Relaxed point defects in AgIn2CuSe4 (I-4)

Each is one defect in a periodic cell, named by the atoms that it adds and removes. Nearby atoms may have rearranged, and its site needn't be the most stable one. Unless it was free, the lattice is the bulk crystal's, which may come from another functional.

One Ag vacancy (Ag7Cu8In16Se32), relaxed in r2SCAN:
63
Lattice="-11.8858 0 0 0 -11.8858 0 17.8288 17.8288 11.8903" pbc="T T T"
In -8.977 -8.96 0.03
Ag -5.943 -5.943 0
Ag 0 -5.943 0.007
In -2.909 -2.925 0.03
Se -1.312 -1.454 1.448
Se 1.312 1.454 1.448
Se -7.376 -7.541 1.557
Se -1.408 -7.545 1.571
Se -4.51 -4.345 1.557
Se 1.408 -4.34 1.571
Se -7.368 -1.576 1.573
Se -4.518 1.576 1.573
Cu -0.063 -2.905 2.912
In -2.923 -0.038 2.923
In 2.923 0.038 2.923
Cu 0.063 2.905 2.912
In -2.964 -5.947 2.957
In 2.964 -5.939 2.957
Cu -5.937 -2.963 2.965
Cu -5.949 2.963 2.965
Se -1.382 -4.373 4.356
Se 4.556 -4.387 4.367
Se -4.538 -1.552 4.366
Se 1.388 -1.559 4.363
Se -1.388 1.559 4.363
Se 4.538 1.552 4.366
Se -4.556 4.387 4.367
Se 1.382 4.373 4.356
Ag 2.964 -2.974 5.94
In 0 0 5.935
In 5.943 0 5.945
Ag -2.964 2.974 5.94
Ag 2.969 2.979 5.95
In 0 5.943 5.945
Ag 8.916 8.907 5.95
In 5.943 5.943 5.956
Se 1.556 1.387 7.523
Se 7.495 1.405 7.524
Se 4.384 4.555 7.528
Se 10.316 4.561 7.534
Se 1.57 7.325 7.534
Se 7.502 7.331 7.528
Se 4.391 10.481 7.524
Se 10.33 10.499 7.523
In 11.889 2.979 8.933
In 11.882 8.907 8.933
Cu 2.98 11.88 8.926
Cu 8.906 11.891 8.926
In 5.981 3.02 8.967
Cu 8.848 5.88 8.979
Cu 3.038 6.006 8.979
In 5.904 8.866 8.967
Se 13.488 4.535 10.319
Se 10.283 7.351 10.319
Se 7.519 10.461 10.317
Se 13.484 10.453 10.334
Se 4.367 13.311 10.317
Se 10.288 13.319 10.334
Se 7.397 4.631 10.443
Se 4.489 7.255 10.443
Ag 11.886 5.943 11.884
In 14.903 8.852 11.86
In 8.868 14.92 11.86
